Relaxed structures: Fm-3m Al(110) on R-3c LaAlO3(01-12)

8 cells of Al(110) on 3 of LaAlO3(01-12), with [001] along [2-201]; the film is strained by +0.8% and −5.0% in the plane and +2.7% along its normal. The learned potential PET-MAD placed the film on the substrate, for up to three pairs of terminations. DFT then relaxed up to 6 Å on each side of the interface, with the rest of the substrate held and the rest of the film rigid, and the same atoms of each slab alone.

The interface (Al102La30O90), relaxed in r2SCAN+rVV10:
222
Lattice="5.3394 5.3496 0 -10.6788 5.3496 0 0 0 46.08" pbc="T T F"
O -0.032 0.325 6.882
O -5.372 5.675 6.882
O -0.032 5.675 6.882
La -0.033 2.429 7.154
La -5.372 7.779 7.154
La -0.033 7.779 7.154
O -6.712 3.921 8.665
O -4.068 3.896 8.674
O -1.373 3.921 8.665
O 1.272 3.896 8.674
Al -5.38 5.266 8.674
Al -0.04 5.266 8.674
O -4.068 9.245 8.674
O -6.712 9.271 8.665
Al -5.38 10.616 8.674
O -1.364 1.41 8.918
O 1.316 1.389 8.915
O -4.024 6.739 8.915
O 1.316 6.739 8.915
O -6.704 6.76 8.918
O -1.364 6.76 8.918
Al -2.705 2.71 8.999
Al 2.634 2.71 8.999
Al -2.706 8.059 8.999
O -5.37 5.194 10.646
O -0.031 5.194 10.646
La -8.055 5.379 10.614
La -2.716 5.379 10.614
La 2.624 5.379 10.614
O -5.37 10.543 10.646
La -0.044 2.684 10.739
La -5.383 8.033 10.739
La -0.044 8.033 10.739
O -2.698 2.849 10.767
O 2.642 2.849 10.767
O -2.698 8.198 10.767
O -1.441 1.262 12.487
O 1.229 1.413 12.487
O -6.78 6.612 12.487
O -1.441 6.612 12.487
O -4.111 6.762 12.487
O 1.229 6.762 12.487
Al -2.7 2.675 12.593
Al 2.639 2.675 12.593
Al -5.37 5.35 12.593
Al -0.031 5.35 12.593
Al 5.309 5.35 12.593
Al -2.7 8.024 12.593
O -6.629 3.937 12.7
O -1.29 3.937 12.7
O -3.96 4.087 12.7
O 1.38 4.087 12.7
O -6.629 9.287 12.7
O -3.96 9.437 12.7
O -0.025 0.15 14.483
O -2.695 2.524 14.483
La -0.025 2.675 14.483
La -8.035 5.35 14.483
La -2.695 5.35 14.483
La 2.644 5.35 14.483
O -5.365 5.5 14.483
O -0.025 5.5 14.483
O -8.035 7.874 14.483
O -2.695 7.874 14.483
La -5.365 8.024 14.483
La -0.025 8.024 14.483
O -4.1 3.937 16.266
O 1.239 3.937 16.266
O -6.77 4.087 16.266
O -1.431 4.087 16.266
O 3.909 4.087 16.266
O -4.1 9.287 16.266
Al -2.69 2.675 16.372
Al 2.649 2.675 16.372
Al -5.36 5.35 16.372
Al -0.02 5.35 16.372
Al 5.319 5.35 16.372
Al -2.69 8.024 16.372
O -1.28 1.413 16.479
O -9.289 6.612 16.479
O -3.95 6.612 16.479
O 1.39 6.612 16.479
O -6.619 6.762 16.479
O -1.28 6.762 16.479
La -0.015 2.675 18.262
O -2.685 2.825 18.262
O 2.654 2.825 18.262
O -5.355 5.199 18.262
O -0.015 5.199 18.262
La -8.024 5.35 18.262
La -2.685 5.35 18.262
La 2.654 5.35 18.262
La -5.355 8.024 18.262
La -0.015 8.024 18.262
O -2.685 8.175 18.262
O -5.355 10.549 18.262
O -1.42 1.262 20.045
O 1.249 1.413 20.045
O -6.76 6.612 20.045
O -1.42 6.612 20.045
O -4.09 6.762 20.045
O 1.249 6.762 20.045
Al -2.672 2.676 20.131
Al 2.658 2.679 20.133
Al -2.687 8.037 20.126
O -6.615 3.945 20.232
O -1.267 3.938 20.238
Al -5.351 5.346 20.152
Al -0.008 5.339 20.151
Al 5.325 5.35 20.157
O -3.95 9.451 20.248
O -3.936 4.088 20.263
O 1.405 4.09 20.255
O -6.614 9.293 20.26
O -2.632 2.519 21.99
La 0 2.676 22.003
O -8.034 7.899 22.009
O -2.713 7.947 21.98
La -5.339 8.022 22
La 0.001 8.012 21.973
O -0.012 0.121 22.109
La -8.005 5.333 22.129
La -2.668 5.35 22.124
La 2.665 5.333 22.143
O 0 5.436 22.061
O -5.367 5.468 22.055
Al -2.666 2.652 23.782
O -4.017 3.945 23.787
O -6.674 3.97 23.838
Al -8.018 8.003 23.803
Al -2.675 8.021 23.779
O -1.33 3.958 23.861
O 1.313 3.963 23.894
O -4.014 6.741 23.939
O -1.326 6.77 23.891
O -6.672 9.306 23.938
O -4.035 9.315 23.934
Al -0.001 0.017 24.04
Al -5.333 5.338 23.962
Al -0.022 5.391 23.979
O -6.664 6.744 23.982
O 1.327 6.743 23.955
O -1.319 1.398 24.09
O 1.313 1.408 24.095
La -5.343 2.698 25.521
La -0.017 2.809 25.611
La -5.312 7.906 25.572
O -5.259 5.246 25.83
O -0.112 5.38 25.849
O -5.413 10.603 26.111
Al 3.764 5.687 27.159
Al -5.079 5.195 27.572
Al -0.35 5.597 27.574
Al -2.516 7.838 27.629
Al -4.309 10.156 27.619
Al -2.834 2.954 27.687
Al -7.276 6.997 27.939
Al 1.874 3.843 27.965
Al -5.365 2.736 28.907
Al -2.713 5.428 28.971
Al -4.751 7.49 29.031
Al -0.652 3.426 29.124
Al -7.342 4.697 29.156
Al 1.925 6.143 29.224
Al 1.153 1.462 29.271
Al -6.545 9.48 29.279
Al -3.047 3.14 30.536
Al -5.013 5.1 30.525
Al -2.373 7.734 30.521
Al -0.401 5.785 30.557
Al -7.055 7.088 30.633
Al -1.087 1.12 30.661
Al 1.666 3.802 30.685
Al -4.303 9.777 30.651
Al -5.372 2.77 32.004
Al -0.725 3.459 32.036
Al -7.337 4.747 32.043
Al -2.711 5.446 32.024
Al -4.686 7.428 32.016
Al 1.306 1.434 32.071
Al 3.992 4.095 32.073
Al 1.937 6.152 32.06
Al -1.034 1.097 33.519
Al -3.036 3.103 33.519
Al 1.636 3.772 33.519
Al -5.038 5.109 33.519
Al -0.366 5.778 33.519
Al -7.041 7.115 33.519
Al -2.369 7.784 33.519
Al -4.371 9.79 33.519
Al 1.304 1.429 34.98
Al -5.371 2.766 34.98
Al -0.699 3.435 34.98
Al 3.973 4.103 34.98
Al -7.373 4.772 34.98
Al -2.701 5.441 34.98
Al 1.971 6.109 34.98
Al -4.703 7.447 34.98
Al -1.028 1.094 36.402
Al -3.031 3.1 36.402
Al 1.641 3.769 36.402
Al -5.033 5.106 36.402
Al -0.361 5.775 36.402
Al -7.035 7.112 36.402
Al -2.363 7.781 36.402
Al -4.366 9.787 36.402
Al 1.308 1.426 37.876
Al -5.366 2.763 37.876
Al -0.694 3.432 37.876
Al 3.978 4.101 37.876
Al -7.368 4.769 37.876
Al -2.696 5.438 37.876
Al 1.976 6.107 37.876
Al -4.699 7.444 37.876
Al -1.026 1.09 39.272
Al -3.028 3.096 39.272
Al 1.644 3.765 39.272
Al -5.03 5.103 39.272
Al -0.358 5.771 39.272
Al -7.032 7.109 39.272
Al -2.36 7.777 39.272
Al -4.363 9.783 39.272

The strained slab of Fm-3m Al(110) alone (Al72), relaxed in r2SCAN+rVV10:
72
Lattice="5.3394 5.3496 0 -10.6788 5.3496 0 0 0 25.6" pbc="T T F"
Al -1.026 1.11 7.1
Al -3.028 3.116 7.1
Al 1.643 3.784 7.1
Al -5.031 5.122 7.1
Al -0.36 5.79 7.1
Al -7.033 7.128 7.1
Al -2.362 7.796 7.1
Al -4.364 9.803 7.1
Al 1.309 1.444 8.449
Al -5.365 2.781 8.447
Al -0.693 3.45 8.449
Al 3.979 4.119 8.448
Al -7.367 4.787 8.448
Al -2.696 5.456 8.449
Al 1.976 6.125 8.447
Al -4.698 7.462 8.448
Al -1.028 1.111 9.914
Al -3.03 3.117 9.914
Al 1.642 3.785 9.914
Al -5.032 5.123 9.914
Al -0.36 5.792 9.914
Al -7.034 7.129 9.914
Al -2.362 7.798 9.914
Al -4.365 9.804 9.914
Al 1.308 1.446 11.335
Al -5.366 2.783 11.335
Al -0.694 3.452 11.335
Al 3.978 4.12 11.335
Al -7.369 4.789 11.335
Al -2.697 5.458 11.335
Al 1.975 6.127 11.335
Al -4.699 7.464 11.335
Al -1.029 1.113 12.798
Al -3.031 3.119 12.798
Al 1.641 3.787 12.798
Al -5.034 5.125 12.798
Al -0.362 5.793 12.798
Al -7.036 7.131 12.798
Al -2.364 7.799 12.798
Al -4.366 9.806 12.798
Al 1.308 1.444 14.259
Al -5.366 2.781 14.259
Al -0.694 3.45 14.259
Al 3.978 4.119 14.259
Al -7.368 4.787 14.259
Al -2.696 5.456 14.259
Al 1.976 6.125 14.259
Al -4.699 7.462 14.259
Al -1.024 1.109 15.681
Al -3.026 3.116 15.681
Al 1.646 3.784 15.681
Al -5.028 5.122 15.681
Al -0.356 5.79 15.681
Al -7.031 7.128 15.681
Al -2.359 7.796 15.681
Al -4.361 9.802 15.681
Al 1.313 1.441 17.155
Al -5.361 2.779 17.155
Al -0.689 3.447 17.155
Al 3.982 4.116 17.155
Al -7.364 4.785 17.155
Al -2.692 5.453 17.155
Al 1.98 6.122 17.155
Al -4.694 7.46 17.155
Al -1.021 1.106 18.552
Al -3.023 3.112 18.552
Al 1.649 3.78 18.552
Al -5.025 5.118 18.552
Al -0.353 5.787 18.552
Al -7.028 7.124 18.552
Al -2.356 7.793 18.552
Al -4.358 9.799 18.552
